Relaxed structures: P6/mmm YbSi2(11-21) on P-4m2 Ga2AsP(100) [zincblende (110)]

2 cells of YbSi2(11-21) on 3 of Ga2AsP(100), with [1-100] along [011]; the film is strained by +3.4% and −1.8% in the plane and +0.6% along its normal. The learned potential PET-MAD placed the film on the substrate, for up to three pairs of terminations. DFT then relaxed up to 6 Å on each side of the interface, with the rest of the substrate held and the rest of the film rigid, and the same atoms of each slab alone.

The interface (18 As, 36 Ga, 18 P, 28 Si and 14 Yb atoms), relaxed in r2SCAN+rVV10:
114
Lattice="3.9122 5.5611 0 -7.8245 5.5611 0 0 0 50.4" pbc="T T F"
As 0 0.17 7.555
As -3.912 5.731 7.555
As 0 5.731 7.555
Ga -5.869 4.547 8.29
Ga -1.956 4.547 8.29
Ga 1.956 4.547 8.29
Ga 0.007 1.435 9.677
Ga -3.906 6.996 9.677
Ga 0.007 6.996 9.677
P -1.951 2.784 9.824
P -5.863 8.345 9.824
P -1.951 8.345 9.824
As 0.004 0.038 11.716
As -3.908 5.599 11.716
As 0.004 5.599 11.716
Ga -1.952 4.15 11.774
Ga 1.96 4.15 11.774
Ga -1.952 9.711 11.774
Ga 0 1.439 13.702
P -1.956 2.781 13.702
P 1.956 2.781 13.702
Ga -3.912 7 13.702
Ga 0 7 13.702
P -1.956 8.342 13.702
As 0 0 15.658
Ga -1.956 4.122 15.658
Ga 1.956 4.122 15.658
As -3.912 5.561 15.658
As 0 5.561 15.658
Ga -1.956 9.683 15.658
Ga 0 1.439 17.614
P -1.956 2.781 17.614
P 1.956 2.781 17.614
Ga -3.912 7 17.614
Ga 0 7 17.614
P -1.956 8.342 17.614
As 0 0 19.57
Ga -1.956 4.122 19.57
Ga 1.956 4.122 19.57
As -3.912 5.561 19.57
As 0 5.561 19.57
Ga -1.956 9.683 19.57
Ga 0 1.439 21.526
P -1.956 2.781 21.526
P 1.956 2.781 21.526
Ga -3.912 7 21.526
Ga 0 7 21.526
P -1.956 8.342 21.526
As 0 0 23.482
Ga -1.956 4.122 23.482
Ga 1.956 4.122 23.482
As -3.912 5.561 23.482
As 0 5.561 23.482
Ga -1.956 9.683 23.482
Ga -0.002 1.435 25.437
Ga -3.906 6.992 25.447
Ga -0.002 7.008 25.447
P -5.865 8.326 25.407
P -1.952 8.345 25.445
P -1.962 2.793 25.465
Ga 1.941 4.158 27.299
As -7.807 5.55 27.381
As -3.929 5.6 27.445
As -0.035 5.552 27.398
Ga -1.938 9.661 27.422
Ga -1.997 4.095 27.473
Ga -0.011 1.484 29.308
P 1.877 2.915 29.308
Ga -3.938 7.096 29.389
P -1.832 8.246 29.388
P -1.916 2.842 29.472
Ga 0.338 6.715 29.515
Si 1.47 4.626 30.844
Si 3.737 5.475 31.103
Si -1.991 9.674 31.18
Si -4.135 5.644 31.282
Yb -2.469 3.367 32.182
Yb -4.487 8.53 32.315
Si 0.46 3.044 32.76
Si -1.363 8.004 32.805
Si -0.877 1 33.052
Si -2.943 6.292 33.165
Yb -5.82 5.7 33.938
Yb 0.197 5.682 33.971
Si 3.143 4.893 34.746
Si 1.679 3.089 34.78
Si -2.638 4.714 34.786
Si -4.333 3.147 34.852
Yb -3.086 7.854 35.727
Yb -1.067 2.292 35.771
Si -7.223 5.282 36.569
Si -1.354 5.282 36.569
Si -5.903 7.162 36.568
Si -0.035 7.162 36.568
Yb -4.248 4.575 37.475
Yb 1.62 4.575 37.475
Si -2.592 1.987 38.402
Si -1.28 3.872 38.399
Si -4.548 7.548 38.402
Si -3.236 9.433 38.399
Yb 0.374 1.285 39.309
Yb -1.582 6.846 39.309
Si -5.723 4.193 40.199
Si 0.146 4.193 40.199
Si -4.395 6.091 40.199
Si 1.473 6.091 40.199
Yb -2.785 3.527 41.136
Yb -4.742 9.089 41.136
Si -1.207 0.944 42.155
Si 0.151 2.89 42.159
Si -3.163 6.505 42.155
Si -1.805 8.452 42.159
Yb -6.08 5.864 42.713
Yb -0.211 5.864 42.713

The strained slab of P6/mmm YbSi2(11-21) alone (28 Si and 14 Yb atoms), relaxed in r2SCAN+rVV10:
42
Lattice="3.9122 5.5611 0 -7.8245 5.5611 0 0 0 25.6" pbc="T T F"
Si -5.847 4.305 7.115
Si 0.021 4.305 7.115
Si -4.533 6.182 7.119
Si 1.336 6.182 7.119
Yb -2.722 3.487 7.951
Yb -4.678 9.048 7.951
Si -1.001 0.832 8.803
Si 0.329 2.756 8.812
Si -2.957 6.393 8.803
Si -1.627 8.317 8.812
Yb -5.849 5.708 9.869
Yb 0.019 5.708 9.869
Si -4.203 3.11 10.678
Si 1.666 3.11 10.678
Si -2.879 5.023 10.68
Si 2.99 5.023 10.68
Yb -1.193 2.397 11.607
Yb -3.15 7.958 11.607
Si -7.32 5.337 12.461
Si -1.451 5.337 12.461
Si -6 7.216 12.459
Si -0.132 7.216 12.459
Yb -4.345 4.629 13.366
Yb 1.523 4.629 13.366
Si -2.689 2.041 14.294
Si -1.377 3.926 14.291
Si -4.645 7.602 14.294
Si -3.333 9.488 14.291
Yb 0.277 1.34 15.201
Yb -1.679 6.901 15.201
Si -5.82 4.247 16.09
Si 0.049 4.247 16.09
Si -4.492 6.146 16.091
Si 1.376 6.146 16.091
Yb -2.882 3.582 17.027
Yb -4.839 9.143 17.027
Si -1.304 0.998 18.047
Si -3.26 6.559 18.047
Si 0.054 2.945 18.051
Si -1.902 8.506 18.051
Yb -6.177 5.918 18.605
Yb -0.309 5.918 18.605

The interface (18 As, 36 Ga, 18 P, 28 Si and 14 Yb atoms), relaxed in r2SCAN+rVV10:
114
Lattice="3.9122 5.5611 0 -7.8245 5.5611 0 0 0 50.4" pbc="T T F"
P -1.956 2.947 7.659
P 1.956 2.947 7.659
P -1.956 8.508 7.659
Ga -0.001 1.808 8.2
Ga -3.914 7.369 8.2
Ga -0.001 7.369 8.2
Ga -1.951 4.116 9.727
Ga 1.961 4.116 9.727
Ga -1.951 9.678 9.727
As -3.907 5.553 9.77
As 0.005 5.552 9.77
As -3.907 11.114 9.77
Ga 0.002 1.443 11.741
P -1.955 2.796 11.727
P 1.958 2.796 11.727
Ga -3.91 7.005 11.741
Ga 0.002 7.005 11.741
P -1.955 8.357 11.727
As 0 0 13.688
Ga -1.956 4.122 13.688
Ga 1.956 4.122 13.688
As -3.912 5.561 13.688
As 0 5.561 13.688
Ga -1.956 9.683 13.688
Ga 0 1.439 15.644
P -1.956 2.781 15.644
P 1.956 2.781 15.644
Ga -3.912 7 15.644
Ga 0 7 15.644
P -1.956 8.342 15.644
As 0 0 17.601
Ga -1.956 4.122 17.601
Ga 1.956 4.122 17.601
As -3.912 5.561 17.601
As 0 5.561 17.601
Ga -1.956 9.683 17.601
Ga 0 1.439 19.557
P -1.956 2.781 19.557
P 1.956 2.781 19.557
Ga -3.912 7 19.557
Ga 0 7 19.557
P -1.956 8.342 19.557
As 0 0 21.513
Ga -1.956 4.122 21.513
Ga 1.956 4.122 21.513
As -3.912 5.561 21.513
As 0 5.561 21.513
Ga -1.956 9.683 21.513
Ga 0 1.439 23.469
P -1.956 2.781 23.469
P 1.956 2.781 23.469
Ga -3.912 7 23.469
Ga 0 7 23.469
P -1.956 8.342 23.469
As -0.016 0.02 25.449
Ga -1.927 4.142 25.416
Ga 1.956 4.141 25.392
As -3.922 5.51 25.401
Ga -1.993 9.661 25.442
As 0.018 5.606 25.465
Ga -3.953 6.957 27.321
P -5.895 8.28 27.27
P -1.927 2.914 27.425
Ga 0.079 7.075 27.437
P -1.98 8.284 27.401
Ga -0.056 1.398 27.474
Ga 2.155 3.971 29.211
Ga -2.233 9.685 29.279
Ga -1.888 4.28 29.42
As -4.116 5.591 29.412
As 0.216 5.588 29.407
As -0.093 0.165 29.563
Si -4.899 7.395 30.838
Si -1.47 2.922 31.325
Si -2.854 8.409 31.366
Si 0.893 6.684 31.47
Yb -4.237 4.056 32.024
Yb 1.279 3.864 32.194
Si -1.211 6.874 32.402
Si -3.604 10.228 32.714
Si -5.916 6.404 32.831
Si -1.476 4.585 33.071
Yb -1.225 1.477 33.871
Yb -3.377 7.157 34.063
Si -0.317 7.61 34.565
Si 1.591 2.263 34.66
Si -3.034 4.083 34.733
Si -4.796 9.679 34.688
Yb -5.925 4.855 35.64
Yb -0.055 4.806 35.682
Si 0.228 1.895 36.485
Si -3.048 5.577 36.483
Si 2.821 5.577 36.483
Si -1.728 7.456 36.485
Yb -2.746 2.602 37.391
Yb -4.702 8.163 37.391
Si 0.154 3.305 38.315
Si -4.402 5.191 38.318
Si 1.466 5.191 38.318
Si -1.802 8.866 38.315
Yb -7.369 5.892 39.225
Yb -1.5 5.892 39.225
Si -1.272 2.984 40.115
Si -4.555 6.647 40.115
Si 1.313 6.647 40.115
Si -3.228 8.545 40.115
Yb -4.209 3.65 41.052
Yb 1.659 3.65 41.052
Si -1.278 4.287 42.075
Si -5.787 6.233 42.071
Si 0.081 6.233 42.071
Si -3.234 9.848 42.075
Yb -0.914 1.313 42.629
Yb -2.871 6.875 42.629

The interface (18 As, 36 Ga, 18 P, 28 Si and 14 Yb atoms), relaxed in r2SCAN+rVV10:
114
Lattice="3.9122 5.5611 0 -7.8245 5.5611 0 0 0 50.4" pbc="T T F"
As 0 0.17 7.674
As -3.912 5.731 7.674
As 0 5.731 7.674
Ga -5.869 4.547 8.41
Ga -1.956 4.547 8.41
Ga 1.956 4.547 8.41
Ga 0.007 1.435 9.796
Ga -3.906 6.996 9.796
Ga 0.007 6.996 9.796
P -1.951 2.784 9.943
P -5.863 8.345 9.943
P -1.951 8.345 9.943
As 0.004 0.038 11.836
As -3.908 5.599 11.836
As 0.004 5.599 11.836
Ga -1.952 4.15 11.893
Ga 1.96 4.15 11.893
Ga -1.952 9.711 11.893
Ga 0 1.439 13.821
P -1.956 2.781 13.821
P 1.956 2.781 13.821
Ga -3.912 7 13.821
Ga 0 7 13.821
P -1.956 8.342 13.821
As 0 0 15.777
Ga -1.956 4.122 15.777
Ga 1.956 4.122 15.777
As -3.912 5.561 15.777
As 0 5.561 15.777
Ga -1.956 9.683 15.777
Ga 0 1.439 17.733
P -1.956 2.781 17.733
P 1.956 2.781 17.733
Ga -3.912 7 17.733
Ga 0 7 17.733
P -1.956 8.342 17.733
As 0 0 19.689
Ga -1.956 4.122 19.689
Ga 1.956 4.122 19.689
As -3.912 5.561 19.689
As 0 5.561 19.689
Ga -1.956 9.683 19.689
Ga 0 1.439 21.645
P -1.956 2.781 21.645
P 1.956 2.781 21.645
Ga -3.912 7 21.645
Ga 0 7 21.645
P -1.956 8.342 21.645
As 0 0 23.601
Ga -1.956 4.122 23.601
Ga 1.956 4.122 23.601
As -3.912 5.561 23.601
As 0 5.561 23.601
Ga -1.956 9.683 23.601
P -1.955 2.777 25.53
Ga -0.01 7.028 25.544
P -5.841 8.299 25.484
Ga 0.007 1.436 25.569
Ga -3.861 6.988 25.619
P -1.936 8.389 25.592
Ga 1.949 4.151 27.329
Ga -1.902 4.059 27.512
As -7.812 5.559 27.544
As 0.001 5.55 27.458
Ga -5.813 4.171 27.578
As -3.831 5.611 27.704
P 1.894 2.932 29.275
Ga -0.022 6.958 29.441
Ga 0.108 1.45 29.526
P -1.919 2.756 29.482
Ga -3.919 7.352 29.582
P -1.815 8.462 29.581
Yb -3.586 4.538 30.887
Yb 2.327 4.928 31.078
Si -6.636 5.617 31.504
Si -0.584 5.439 31.604
Si -4.821 6.986 31.951
Si 0.897 7.212 32.039
Yb -0.269 2.556 32.642
Yb -2.181 8.005 32.566
Si -5.263 8.809 33.425
Si -3.423 3.327 33.541
Si -1.799 4.98 33.584
Si -3.687 10.552 33.571
Yb 0.934 5.748 34.515
Yb -4.897 5.757 34.539
Si -0.19 1.037 35.254
Si -2.133 6.557 35.271
Si 1.406 2.737 35.391
Si -0.614 8.279 35.458
Yb -1.758 3.562 36.228
Yb -3.714 9.123 36.228
Si -4.74 4.271 37.136
Si 1.129 4.271 37.136
Si -3.42 6.15 37.138
Si 2.448 6.15 37.138
Yb -6.38 6.85 38.025
Yb -0.512 6.85 38.025
Si -1.552 2.003 38.972
Si -0.23 3.901 38.976
Si -3.509 7.565 38.972
Si -2.186 9.462 38.976
Yb -3.188 4.588 39.826
Yb 2.681 4.588 39.826
Si -6.184 5.298 40.841
Si -0.315 5.298 40.841
Si -4.856 7.206 40.834
Si 1.013 7.206 40.834
Yb -0.05 2.359 41.904
Yb -2.006 7.92 41.904
Si -3.09 3.119 42.6
Si -1.78 4.993 42.595
Si -5.046 8.68 42.6
Si -3.736 10.554 42.595

The strained slab of P6/mmm YbSi2(11-21) alone (28 Si and 14 Yb atoms), relaxed in r2SCAN+rVV10:
42
Lattice="3.9122 5.5611 0 -7.8245 5.5611 0 0 0 25.6" pbc="T T F"
Yb -3.297 4.826 7.143
Yb 2.572 4.826 7.143
Si -4.866 7.413 7.601
Si 1.002 7.413 7.601
Si -6.184 5.398 7.666
Si -0.316 5.398 7.666
Yb -0.004 2.495 8.739
Yb -1.96 8.056 8.739
Si -1.698 5.122 9.545
Si -3.654 10.683 9.546
Si -2.924 3.139 9.58
Si -4.88 8.7 9.58
Yb -4.683 5.821 10.456
Yb 1.186 5.821 10.456
Si 1.442 2.893 11.328
Si -0.514 8.455 11.328
Si 0.205 0.947 11.385
Si -1.752 6.508 11.385
Yb -1.526 3.586 12.243
Yb -3.482 9.147 12.243
Si -4.508 4.295 13.151
Si 1.36 4.295 13.151
Si -3.188 6.174 13.153
Si 2.68 6.174 13.153
Yb -6.148 6.874 14.04
Yb -0.28 6.874 14.04
Si -1.321 2.028 14.987
Si 0.002 3.925 14.991
Si -3.277 7.589 14.987
Si -1.954 9.486 14.991
Yb -2.956 4.612 15.841
Yb 2.912 4.612 15.841
Si -4.624 7.23 16.849
Si 1.245 7.23 16.849
Si -5.952 5.322 16.856
Si -0.084 5.322 16.856
Yb 0.182 2.383 17.919
Yb -1.774 7.945 17.919
Si -2.858 3.143 18.614
Si -1.548 5.017 18.61
Si -4.814 8.704 18.614
Si -3.504 10.578 18.61
